Relaxed structures from a DFT study of an adlayer of CH3O on Al-terminated RuAl(100)

They can include metastable forms and reference structures, such as a clean host or a free molecule. Learned potentials proposed many of the starting structures, and made any amorphous part.

A slab (Al48C6H18O6Ru36), relaxed in rev-vdW-DF2 with the first 48 atoms held:
114
Lattice="10.7907 0 0 -4.1503 9.9606 0 0 0 27.5" pbc="T T F"
Al 0 0 6
Al 4.15 0.83 6
Al 8.3 1.66 6
Al 1.66 2.49 6
Al 5.81 3.32 6
Al -0.83 4.15 6
Al 3.32 4.98 6
Al 7.471 5.81 6
Al 0.83 6.64 6
Al 4.98 7.471 6
Al -1.66 8.3 6
Al 2.49 9.131 6
Ru 2.075 0.415 7.496
Ru 6.225 1.245 7.496
Ru -0.415 2.075 7.496
Ru 3.735 2.905 7.496
Ru 7.886 3.735 7.496
Ru 1.245 4.565 7.496
Ru 5.395 5.395 7.496
Ru -1.245 6.225 7.496
Ru 2.905 7.056 7.496
Ru 7.055 7.886 7.496
Ru 0.415 8.716 7.496
Ru 4.565 9.546 7.496
Al 0 0 8.993
Al 4.15 0.83 8.993
Al 8.3 1.66 8.993
Al 1.66 2.49 8.993
Al 5.81 3.32 8.993
Al -0.83 4.15 8.993
Al 3.32 4.98 8.993
Al 7.471 5.81 8.993
Al 0.83 6.64 8.993
Al 4.98 7.471 8.993
Al -1.66 8.3 8.993
Al 2.49 9.131 8.993
Ru 2.075 0.415 10.489
Ru 6.225 1.245 10.489
Ru -0.415 2.075 10.489
Ru 3.735 2.905 10.489
Ru 7.886 3.735 10.489
Ru 1.245 4.565 10.489
Ru 5.395 5.395 10.489
Ru -1.245 6.225 10.489
Ru 2.905 7.056 10.489
Ru 7.055 7.886 10.489
Ru 0.415 8.716 10.489
Ru 4.565 9.546 10.489
Al 0.003 0.003 11.97
Al 4.181 0.818 11.991
Al 8.302 1.662 11.983
Al 1.626 2.497 11.993
Al 5.813 3.323 11.97
Al -0.799 4.138 11.991
Al 3.321 4.982 11.983
Al 7.436 5.817 11.993
Al 0.833 6.644 11.97
Al 5.011 7.458 11.991
Al -1.659 8.302 11.983
Al 2.456 9.137 11.993
Ru 2.081 0.387 13.44
Ru 3.733 2.929 13.429
Ru 7.891 3.707 13.44
Ru -1.247 6.25 13.429
Ru 2.911 7.027 13.44
Ru 4.563 9.57 13.429
Ru 6.228 1.214 13.61
Ru -0.419 2.11 13.629
Ru 1.248 4.534 13.61
Ru 5.391 5.43 13.629
Ru 7.058 7.854 13.61
Ru 0.411 8.751 13.629
Al 5.81 3.316 14.752
Al 0.83 6.636 14.752
Al 6.64 9.956 14.752
Al 4.064 0.919 14.923
Al 1.751 2.417 14.918
Al -0.916 4.239 14.923
Al 7.562 5.738 14.918
Al 4.894 7.559 14.923
Al 2.581 9.058 14.918
Al 8.288 1.651 14.996
Al 3.308 4.971 14.996
Al -1.672 8.291 14.996
O 2.915 1.689 16.282
O -2.065 5.01 16.282
O 3.745 8.329 16.282
O 8.239 1.592 16.767
O 3.258 4.912 16.767
O -1.721 8.232 16.767
H 9.821 0.315 17.281
H 4.838 3.634 17.285
H -0.139 6.955 17.281
C 9.304 1.252 17.605
H -0.707 2.043 17.646
C 4.322 4.574 17.606
H 5.103 5.363 17.644
C -0.656 7.893 17.605
H 0.123 8.684 17.645
C 2.671 1.44 17.677
C 8.482 4.76 17.677
C 3.501 8.081 17.677
H 2.05 0.537 17.798
H 7.861 3.858 17.798
H 2.881 7.178 17.799
H 2.169 2.315 18.116
H 7.98 5.636 18.116
H 2.999 8.957 18.115
H 3.631 1.287 18.194
H -1.349 4.609 18.194
H 4.461 7.93 18.195
H 8.943 1.078 18.636
H 3.961 4.403 18.637
H -1.017 7.718 18.635

A slab (Al48C6H18O6Ru36), relaxed in rev-vdW-DF2 with the first 48 atoms held:
114
Lattice="10.7907 0 0 -4.1503 9.9606 0 0 0 27.5" pbc="T T F"
Al 0 0 6
Al 4.15 0.83 6
Al 8.3 1.66 6
Al 1.66 2.49 6
Al 5.81 3.32 6
Al -0.83 4.15 6
Al 3.32 4.98 6
Al 7.471 5.81 6
Al 0.83 6.64 6
Al 4.98 7.471 6
Al -1.66 8.3 6
Al 2.49 9.131 6
Ru 2.075 0.415 7.496
Ru 6.225 1.245 7.496
Ru -0.415 2.075 7.496
Ru 3.735 2.905 7.496
Ru 7.886 3.735 7.496
Ru 1.245 4.565 7.496
Ru 5.395 5.395 7.496
Ru -1.245 6.225 7.496
Ru 2.905 7.056 7.496
Ru 7.055 7.886 7.496
Ru 0.415 8.716 7.496
Ru 4.565 9.546 7.496
Al 0 0 8.993
Al 4.15 0.83 8.993
Al 8.3 1.66 8.993
Al 1.66 2.49 8.993
Al 5.81 3.32 8.993
Al -0.83 4.15 8.993
Al 3.32 4.98 8.993
Al 7.471 5.81 8.993
Al 0.83 6.64 8.993
Al 4.98 7.471 8.993
Al -1.66 8.3 8.993
Al 2.49 9.131 8.993
Ru 2.075 0.415 10.489
Ru 6.225 1.245 10.489
Ru -0.415 2.075 10.489
Ru 3.735 2.905 10.489
Ru 7.886 3.735 10.489
Ru 1.245 4.565 10.489
Ru 5.395 5.395 10.489
Ru -1.245 6.225 10.489
Ru 2.905 7.056 10.489
Ru 7.055 7.886 10.489
Ru 0.415 8.716 10.489
Ru 4.565 9.546 10.489
Al -0.874 4.137 11.947
Al 0.775 6.681 11.941
Al 4.141 0.851 12.029
Al 8.248 1.688 11.964
Al 1.693 2.451 11.997
Al 5.79 3.327 12.017
Al 3.373 4.939 11.977
Al 7.45 5.813 12.004
Al 5.026 7.458 11.994
Al -1.658 8.305 12.039
Al 2.491 9.176 11.951
Al -4.077 9.919 11.971
Ru -0.443 2.041 13.408
Ru 1.219 4.609 13.357
Ru 2.848 7.061 13.36
Ru 4.596 9.59 13.41
Ru -1.201 6.166 13.515
Ru 0.496 8.717 13.531
Ru 2.126 0.412 13.643
Ru 6.22 1.218 13.571
Ru 3.679 2.915 13.644
Ru 7.903 3.722 13.556
Ru 5.342 5.433 13.625
Ru 7.076 7.87 13.632
Al 0.011 0.017 14.779
Al 5.797 3.323 14.804
Al 7.49 5.774 14.816
Al 1.527 2.565 14.893
Al -0.748 4.054 14.873
Al 3.182 5.052 14.872
Al 4.868 7.555 14.867
Al -1.533 8.225 14.933
Al 2.631 9.088 14.885
Al 8.288 1.658 14.952
Al 4.2 0.824 15.06
Al 0.8 6.661 15.076
O 2.095 5.812 16.249
O 0.399 3.364 16.276
O 3.763 8.27 16.281
O -0.496 7.458 16.355
O 8.337 1.697 16.718
O 4.326 0.717 16.824
H 6.874 3.122 17.193
H 5.011 9.479 17.458
C 7.382 2.208 17.6
H 3.418 2.41 17.646
C 0.146 2.965 17.63
C 4.235 8.703 17.565
H 2.428 0.92 17.677
H -0.297 1.957 17.663
C 2.31 5.851 17.664
C 3.469 1.304 17.759
H 6.58 1.478 17.819
C -0.528 7.714 17.765
H 3.312 5.456 17.898
H 2.246 6.884 18.031
H -1.504 8.144 18.041
H 0.256 8.438 18.041
H -0.567 3.666 18.092
H 4.645 7.838 18.112
H 3.402 9.135 18.141
H 1.088 2.983 18.2
H 1.558 5.235 18.18
H -0.39 6.774 18.322
H 7.86 2.515 18.55
H 3.82 1.094 18.787

A slab (Al48C6H18O6Ru36), relaxed in rev-vdW-DF2 with the first 48 atoms held:
114
Lattice="10.7907 0 0 -4.1503 9.9606 0 0 0 27.5" pbc="T T F"
Al 0 0 6
Al 4.15 0.83 6
Al 8.3 1.66 6
Al 1.66 2.49 6
Al 5.81 3.32 6
Al -0.83 4.15 6
Al 3.32 4.98 6
Al 7.471 5.81 6
Al 0.83 6.64 6
Al 4.98 7.471 6
Al -1.66 8.3 6
Al 2.49 9.131 6
Ru 2.075 0.415 7.496
Ru 6.225 1.245 7.496
Ru -0.415 2.075 7.496
Ru 3.735 2.905 7.496
Ru 7.886 3.735 7.496
Ru 1.245 4.565 7.496
Ru 5.395 5.395 7.496
Ru -1.245 6.225 7.496
Ru 2.905 7.056 7.496
Ru 7.055 7.886 7.496
Ru 0.415 8.716 7.496
Ru 4.565 9.546 7.496
Al 0 0 8.993
Al 4.15 0.83 8.993
Al 8.3 1.66 8.993
Al 1.66 2.49 8.993
Al 5.81 3.32 8.993
Al -0.83 4.15 8.993
Al 3.32 4.98 8.993
Al 7.471 5.81 8.993
Al 0.83 6.64 8.993
Al 4.98 7.471 8.993
Al -1.66 8.3 8.993
Al 2.49 9.131 8.993
Ru 2.075 0.415 10.489
Ru 6.225 1.245 10.489
Ru -0.415 2.075 10.489
Ru 3.735 2.905 10.489
Ru 7.886 3.735 10.489
Ru 1.245 4.565 10.489
Ru 5.395 5.395 10.489
Ru -1.245 6.225 10.489
Ru 2.905 7.056 10.489
Ru 7.055 7.886 10.489
Ru 0.415 8.716 10.489
Ru 4.565 9.546 10.489
Al 4.181 0.836 12.01
Al 8.264 1.664 11.99
Al 1.673 2.48 11.955
Al 5.803 3.326 12.004
Al -0.886 4.162 11.992
Al 3.374 4.959 11.976
Al 7.493 5.757 12.014
Al 0.777 6.695 11.986
Al 4.987 7.476 11.952
Al -1.627 8.287 12.008
Al 2.474 9.166 11.978
Al 6.65 9.931 11.966
Ru 1.231 4.582 13.341
Ru -0.436 2.016 13.448
Ru 2.901 7.076 13.399
Ru 7.079 7.825 13.431
Ru 2.104 0.464 13.468
Ru 6.217 1.255 13.545
Ru 3.674 2.911 13.625
Ru 7.918 3.718 13.597
Ru 5.391 5.409 13.573
Ru 0.379 8.715 13.636
Ru 4.606 9.581 13.564
Ru -1.231 6.223 13.675
Al 4.977 7.49 14.745
Al 5.803 3.323 14.799
Al 2.498 9.128 14.764
Al 1.542 2.57 14.868
Al -0.738 4.078 14.897
Al 3.224 5.048 14.871
Al 0.928 6.579 14.902
Al -1.757 8.365 14.942
Al -4.044 9.87 14.866
Al 4.167 0.836 15.045
Al 8.278 1.668 15.029
Al 7.485 5.778 15.051
O 0.408 3.293 16.239
O 2.089 5.802 16.277
O -2.929 9.169 16.257
O 4.112 0.785 16.811
O 8.326 1.655 16.798
O 7.469 5.934 16.807
H 6.967 0.149 17.336
H 3.238 7.26 17.263
H 5.443 2.273 17.451
H 5.74 4.986 17.512
C 2.539 6.427 17.484
C 7.948 0.596 17.632
H 3.709 2.676 17.619
H 4.542 9.73 17.63
C 4.441 1.839 17.674
C 0.345 3.264 17.673
C 6.826 5.097 17.734
C -2.924 9.151 17.696
H 7.266 4.079 17.753
H -0.587 2.766 17.982
H 1.679 6.833 18.039
H -3.058 8.114 18.04
H 1.212 2.714 18.069
H 0.366 4.294 18.066
H 3.06 5.69 18.114
H -1.965 9.557 18.052
H -3.749 9.776 18.072
H 7.835 0.949 18.673
H 4.469 1.483 18.72
H 6.909 5.523 18.751

A slab (Al48C8H24O8Ru36), relaxed in rev-vdW-DF2 with the first 48 atoms held:
124
Lattice="10.7907 0 0 -4.1503 9.9606 0 0 0 27.5" pbc="T T F"
Al 0 0 6
Al 4.15 0.83 6
Al 8.3 1.66 6
Al 1.66 2.49 6
Al 5.81 3.32 6
Al -0.83 4.15 6
Al 3.32 4.98 6
Al 7.471 5.81 6
Al 0.83 6.64 6
Al 4.98 7.471 6
Al -1.66 8.3 6
Al 2.49 9.131 6
Ru 2.075 0.415 7.496
Ru 6.225 1.245 7.496
Ru -0.415 2.075 7.496
Ru 3.735 2.905 7.496
Ru 7.886 3.735 7.496
Ru 1.245 4.565 7.496
Ru 5.395 5.395 7.496
Ru -1.245 6.225 7.496
Ru 2.905 7.056 7.496
Ru 7.055 7.886 7.496
Ru 0.415 8.716 7.496
Ru 4.565 9.546 7.496
Al 0 0 8.993
Al 4.15 0.83 8.993
Al 8.3 1.66 8.993
Al 1.66 2.49 8.993
Al 5.81 3.32 8.993
Al -0.83 4.15 8.993
Al 3.32 4.98 8.993
Al 7.471 5.81 8.993
Al 0.83 6.64 8.993
Al 4.98 7.471 8.993
Al -1.66 8.3 8.993
Al 2.49 9.131 8.993
Ru 2.075 0.415 10.489
Ru 6.225 1.245 10.489
Ru -0.415 2.075 10.489
Ru 3.735 2.905 10.489
Ru 7.886 3.735 10.489
Ru 1.245 4.565 10.489
Ru 5.395 5.395 10.489
Ru -1.245 6.225 10.489
Ru 2.905 7.056 10.489
Ru 7.055 7.886 10.489
Ru 0.415 8.716 10.489
Ru 4.565 9.546 10.489
Al 0.777 6.674 11.946
Al 2.5 9.175 11.949
Al 4.13 0.85 12.021
Al 8.247 1.698 11.961
Al 1.682 2.449 11.998
Al 5.784 3.34 12.015
Al -0.866 4.123 11.953
Al 3.378 4.944 11.979
Al 7.449 5.819 12.021
Al 5.026 7.464 11.996
Al -1.661 8.299 12.039
Al -4.07 9.907 11.987
Ru -0.45 1.997 13.422
Ru 1.223 4.601 13.361
Ru 2.859 7.064 13.36
Ru 4.62 9.604 13.415
Ru 6.209 1.228 13.535
Ru 7.898 3.756 13.541
Ru -1.218 6.154 13.515
Ru 0.488 8.723 13.503
Ru 2.103 0.403 13.631
Ru 3.667 2.913 13.631
Ru 5.371 5.459 13.631
Ru 7.075 7.859 13.623
Al 5.793 3.334 14.786
Al 8.26 1.683 14.934
Al 1.511 2.546 14.905
Al -0.758 4.04 14.864
Al 3.223 5.057 14.858
Al 4.865 7.589 14.908
Al -1.522 8.207 14.935
Al 2.617 9.111 14.857
Al 4.18 0.822 15.04
Al -4.114 9.925 14.995
Al 7.504 5.786 15.051
Al 0.826 6.645 15.062
O 2.131 5.764 16.23
O 0.353 3.357 16.267
O -0.364 7.489 16.317
O 3.656 8.342 16.256
O 8.154 1.722 16.691
O 6.528 9.93 16.743
O 4.308 0.721 16.802
O 7.641 5.726 16.815
H 6.419 2.887 16.919
H -2.986 8.387 17.351
H 2.702 1.877 17.48
C 7.233 2.358 17.503
H 5.926 6.744 17.451
H -0.523 2.054 17.647
C -0.003 3.02 17.628
C 2.243 5.465 17.63
C 3.771 8.742 17.638
C 3.75 1.601 17.733
C 6.595 5.9 17.73
C -0.349 7.657 17.744
C -3.459 9.322 17.716
H 4.399 9.64 17.71
H 4.321 2.551 17.811
H 2.791 4.519 17.763
H 5.952 4.998 17.811
H -0.662 3.808 18.025
H -0.707 8.663 17.996
H 2.764 8.956 18.03
H 1.495 0.037 18.061
H 7.705 3.147 18.119
H 1.248 5.358 18.078
H 2.792 6.268 18.145
H 0.679 7.562 18.119
H 6.699 1.64 18.153
H 0.909 2.971 18.24
H -0.993 6.893 18.211
H 4.22 7.921 18.218
H 6.722 9.051 18.6
H 3.734 1.141 18.74
H 6.996 6.122 18.736

A slab (Al48C8H24O8Ru36), relaxed in rev-vdW-DF2 with the first 48 atoms held:
124
Lattice="10.7907 0 0 -4.1503 9.9606 0 0 0 27.5" pbc="T T F"
Al 0 0 6
Al 4.15 0.83 6
Al 8.3 1.66 6
Al 1.66 2.49 6
Al 5.81 3.32 6
Al -0.83 4.15 6
Al 3.32 4.98 6
Al 7.471 5.81 6
Al 0.83 6.64 6
Al 4.98 7.471 6
Al -1.66 8.3 6
Al 2.49 9.131 6
Ru 2.075 0.415 7.496
Ru 6.225 1.245 7.496
Ru -0.415 2.075 7.496
Ru 3.735 2.905 7.496
Ru 7.886 3.735 7.496
Ru 1.245 4.565 7.496
Ru 5.395 5.395 7.496
Ru -1.245 6.225 7.496
Ru 2.905 7.056 7.496
Ru 7.055 7.886 7.496
Ru 0.415 8.716 7.496
Ru 4.565 9.546 7.496
Al 0 0 8.993
Al 4.15 0.83 8.993
Al 8.3 1.66 8.993
Al 1.66 2.49 8.993
Al 5.81 3.32 8.993
Al -0.83 4.15 8.993
Al 3.32 4.98 8.993
Al 7.471 5.81 8.993
Al 0.83 6.64 8.993
Al 4.98 7.471 8.993
Al -1.66 8.3 8.993
Al 2.49 9.131 8.993
Ru 2.075 0.415 10.489
Ru 6.225 1.245 10.489
Ru -0.415 2.075 10.489
Ru 3.735 2.905 10.489
Ru 7.886 3.735 10.489
Ru 1.245 4.565 10.489
Ru 5.395 5.395 10.489
Ru -1.245 6.225 10.489
Ru 2.905 7.056 10.489
Ru 7.055 7.886 10.489
Ru 0.415 8.716 10.489
Ru 4.565 9.546 10.489
Al 4.162 0.853 11.98
Al 8.318 1.639 12.018
Al 1.656 2.512 11.976
Al 5.818 3.32 11.957
Al -0.801 4.149 12.017
Al 3.337 4.992 11.97
Al 7.533 5.778 11.969
Al 0.791 6.631 11.995
Al 4.935 7.508 11.97
Al -1.683 8.271 11.985
Al 2.489 9.159 11.992
Al 6.61 9.928 11.993
Ru 2.096 0.453 13.444
Ru 5.446 5.423 13.417
Ru 6.209 1.268 13.473
Ru -0.371 2.002 13.517
Ru 3.701 2.927 13.544
Ru 7.945 3.723 13.546
Ru 1.333 4.569 13.519
Ru 2.838 7.104 13.462
Ru 7.002 7.807 13.45
Ru 0.339 8.735 13.498
Ru -1.241 6.218 13.61
Ru 4.545 9.524 13.682
Al 5.824 3.355 14.714
Al -0.703 4.077 14.903
Al 3.428 5.112 14.887
Al 4.894 7.383 14.915
Al -1.791 8.338 14.88
Al 2.35 9.207 14.913
Al -4.062 9.839 14.902
Al 8.296 1.682 14.993
Al 7.505 5.77 15
Al 0.822 6.647 14.963
Al 4.136 0.848 15.082
Al 1.645 2.488 15.11
O 0.347 3.337 16.331
O 4.22 6.224 16.291
O -2.925 9.082 16.277
O 1.252 9.938 16.316
O 2.925 1.721 16.38
O 0.97 6.671 16.729
O 8.241 1.791 16.763
O 7.398 5.861 16.762
H 5.994 4.395 17.269
H 10.077 1.059 17.423
H 3.021 3.522 17.45
H -0.418 8.084 17.387
C 3.414 2.492 17.487
H 4.515 2.555 17.466
C 8.988 0.994 17.634
C 6.95 4.852 17.625
H -0.936 6.385 17.554
C -0.058 7.056 17.607
H 4.558 9.88 17.574
C 5.651 0.075 17.726
C 0.297 3.614 17.739
H 7.675 4.022 17.721
C 3.958 6.505 17.673
C -3.015 8.888 17.695
H 2.983 7.007 17.778
H 6.248 0.976 17.941
H -2.774 7.844 17.938
H -0.749 3.78 18.041
H 0.887 4.516 17.967
H 6.75 9.094 18.036
H 4.77 7.133 18.075
H 2.055 9.145 18.062
H 3.936 5.564 18.245
H -2.324 9.578 18.211
H 4.697 0.113 18.272
H 0.691 2.755 18.302
H 3.102 2.032 18.439
H 6.747 5.271 18.63
H 8.839 1.321 18.682
H 0.315 7.061 18.651

A slab (Al48C8H24O8Ru36), relaxed in rev-vdW-DF2 with the first 48 atoms held:
124
Lattice="10.7907 0 0 -4.1503 9.9606 0 0 0 27.5" pbc="T T F"
Al 0 0 6
Al 4.15 0.83 6
Al 8.3 1.66 6
Al 1.66 2.49 6
Al 5.81 3.32 6
Al -0.83 4.15 6
Al 3.32 4.98 6
Al 7.471 5.81 6
Al 0.83 6.64 6
Al 4.98 7.471 6
Al -1.66 8.3 6
Al 2.49 9.131 6
Ru 2.075 0.415 7.496
Ru 6.225 1.245 7.496
Ru -0.415 2.075 7.496
Ru 3.735 2.905 7.496
Ru 7.886 3.735 7.496
Ru 1.245 4.565 7.496
Ru 5.395 5.395 7.496
Ru -1.245 6.225 7.496
Ru 2.905 7.056 7.496
Ru 7.055 7.886 7.496
Ru 0.415 8.716 7.496
Ru 4.565 9.546 7.496
Al 0 0 8.993
Al 4.15 0.83 8.993
Al 8.3 1.66 8.993
Al 1.66 2.49 8.993
Al 5.81 3.32 8.993
Al -0.83 4.15 8.993
Al 3.32 4.98 8.993
Al 7.471 5.81 8.993
Al 0.83 6.64 8.993
Al 4.98 7.471 8.993
Al -1.66 8.3 8.993
Al 2.49 9.131 8.993
Ru 2.075 0.415 10.489
Ru 6.225 1.245 10.489
Ru -0.415 2.075 10.489
Ru 3.735 2.905 10.489
Ru 7.886 3.735 10.489
Ru 1.245 4.565 10.489
Ru 5.395 5.395 10.489
Ru -1.245 6.225 10.489
Ru 2.905 7.056 10.489
Ru 7.055 7.886 10.489
Ru 0.415 8.716 10.489
Ru 4.565 9.546 10.489
Al 8.27 1.65 11.946
Al -0.8 4.115 11.947
Al 0.841 6.662 11.938
Al 4.121 0.869 11.991
Al 1.653 2.487 12.019
Al 5.775 3.326 11.997
Al 3.341 4.945 12.008
Al 7.412 5.831 11.99
Al 5.007 7.46 12.013
Al -1.689 8.339 12.018
Al 2.529 9.121 11.958
Al -4.084 9.936 12.013
Ru 7.931 3.718 13.425
Ru -1.239 6.181 13.365
Ru 0.469 8.776 13.443
Ru 4.62 9.588 13.45
Ru 6.22 1.187 13.521
Ru -0.479 2.058 13.478
Ru 1.2 4.628 13.513
Ru 2.875 7.009 13.469
Ru 2.097 0.438 13.637
Ru 3.681 2.893 13.589
Ru 5.387 5.428 13.627
Ru 7.072 7.865 13.665
Al 5.837 3.292 14.739
Al 0.74 6.722 14.839
Al 1.507 2.576 14.939
Al 7.56 5.737 14.888
Al 4.879 7.559 14.931
Al -1.536 8.239 14.886
Al 2.624 9.066 14.877
Al 0.021 0.011 15.009
Al 4.182 0.845 15.038
Al 8.241 1.669 14.952
Al 3.287 4.954 15.001
Al -0.856 4.116 15.109
O -0.358 7.43 16.233
O 0.387 3.294 16.324
O 8.66 5.066 16.27
O 3.719 8.341 16.299
O 8.06 2.111 16.648
O 10.713 0.1 16.768
O 4.43 0.693 16.779
O 3.259 4.89 16.776
H 4.997 3.805 17.235
H 3.136 2.168 17.512
C 4.373 4.661 17.592
H 5.05 5.54 17.642
C -0.148 7.562 17.647
C 3.392 7.957 17.649
H 6.511 8.138 17.591
H -2.675 8.912 17.561
C 0.364 3.071 17.744
C 8.307 5.017 17.662
H 2.963 6.944 17.658
C -3.762 9.119 17.684
H 6.811 0.872 17.755
C 3.696 1.267 17.831
C 7.804 1.357 17.811
H 7.728 4.105 17.865
H 7.704 5.904 17.916
H 0.33 8.53 17.86
H 8.581 0.588 17.962
H 0.919 2.154 17.978
H 0.494 6.74 18
H -0.674 2.932 18.074
H 2.674 8.676 18.067
H -1.112 7.51 18.173
H 2.964 0.552 18.254
H 0.83 3.929 18.257
H -1.577 5.022 18.281
H 4.304 7.978 18.264
H 4.377 1.574 18.647
H 4.052 4.415 18.621
H 7.801 2.024 18.695
H -3.912 9.481 18.719

A slab (Al48C8H24O8Ru36), relaxed in rev-vdW-DF2 with the first 48 atoms held:
124
Lattice="10.7907 0 0 -4.1503 9.9606 0 0 0 27.5" pbc="T T F"
Al 0 0 6
Al 4.15 0.83 6
Al 8.3 1.66 6
Al 1.66 2.49 6
Al 5.81 3.32 6
Al -0.83 4.15 6
Al 3.32 4.98 6
Al 7.471 5.81 6
Al 0.83 6.64 6
Al 4.98 7.471 6
Al -1.66 8.3 6
Al 2.49 9.131 6
Ru 2.075 0.415 7.496
Ru 6.225 1.245 7.496
Ru -0.415 2.075 7.496
Ru 3.735 2.905 7.496
Ru 7.886 3.735 7.496
Ru 1.245 4.565 7.496
Ru 5.395 5.395 7.496
Ru -1.245 6.225 7.496
Ru 2.905 7.056 7.496
Ru 7.055 7.886 7.496
Ru 0.415 8.716 7.496
Ru 4.565 9.546 7.496
Al 0 0 8.993
Al 4.15 0.83 8.993
Al 8.3 1.66 8.993
Al 1.66 2.49 8.993
Al 5.81 3.32 8.993
Al -0.83 4.15 8.993
Al 3.32 4.98 8.993
Al 7.471 5.81 8.993
Al 0.83 6.64 8.993
Al 4.98 7.471 8.993
Al -1.66 8.3 8.993
Al 2.49 9.131 8.993
Ru 2.075 0.415 10.489
Ru 6.225 1.245 10.489
Ru -0.415 2.075 10.489
Ru 3.735 2.905 10.489
Ru 7.886 3.735 10.489
Ru 1.245 4.565 10.489
Ru 5.395 5.395 10.489
Ru -1.245 6.225 10.489
Ru 2.905 7.056 10.489
Ru 7.055 7.886 10.489
Ru 0.415 8.716 10.489
Ru 4.565 9.546 10.489
Al 4.169 0.833 11.963
Al 8.313 1.648 12.001
Al 1.655 2.509 11.963
Al 5.816 3.355 11.972
Al -0.822 4.149 12
Al 3.35 4.999 11.972
Al 7.508 5.769 11.98
Al 0.816 6.647 12.001
Al 4.928 7.489 11.981
Al -1.683 8.271 11.983
Al 2.486 9.137 12.001
Al 6.621 9.929 11.983
Ru 2.102 0.456 13.44
Ru 7.001 7.804 13.445
Ru 6.209 1.273 13.468
Ru -0.368 2.007 13.504
Ru 3.716 2.877 13.498
Ru 7.941 3.713 13.532
Ru 1.276 4.561 13.469
Ru 5.444 5.468 13.548
Ru 2.864 7.098 13.535
Ru 0.333 8.733 13.503
Ru -1.234 6.224 13.599
Ru 4.56 9.555 13.602
Al 5.821 3.355 14.73
Al 3.349 5.004 14.732
Al -0.725 4.073 14.907
Al -1.794 8.338 14.882
Al 2.376 9.199 14.907
Al -4.063 9.85 14.883
Al 8.304 1.672 14.982
Al 7.544 5.735 15.029
Al 0.839 6.649 14.982
Al 4.885 7.507 15.031
Al 4.156 0.825 15.091
Al 1.651 2.495 15.091
O 2.946 1.727 16.349
O 0.366 3.353 16.308
O -2.945 9.066 16.251
O 1.291 9.931 16.307
O 8.273 1.808 16.741
O 0.977 6.674 16.742
O 7.722 5.657 16.778
O 4.774 7.629 16.783
H 6.11 4.426 17.312
H 4.161 5.693 17.307
H 10.12 1.072 17.381
H -0.411 8.1 17.376
C 3.433 2.461 17.486
H 4.535 2.511 17.477
H 3.052 3.496 17.476
C 9.038 1.037 17.634
H -0.895 6.403 17.641
C -0.028 7.089 17.634
H 4.588 9.933 17.636
C 5.717 0.053 17.718
C 0.328 3.638 17.719
C 7.081 4.815 17.699
C 4.21 6.735 17.704
C -3.111 8.806 17.659
H 6.307 0.959 17.929
H 7.699 3.93 17.936
H 0.935 4.531 17.934
H -2.724 7.806 17.89
H 6.611 8.824 17.907
H -0.714 3.824 18.021
H 3.173 7.017 17.96
H 2.14 9.126 18.026
H -2.567 9.574 18.238
H 4.772 0.072 18.279
H 0.708 2.773 18.282
H 3.108 1.973 18.419
H 6.856 5.364 18.632
H 4.818 6.696 18.626
H 8.936 1.434 18.662
H 0.381 7.154 18.66
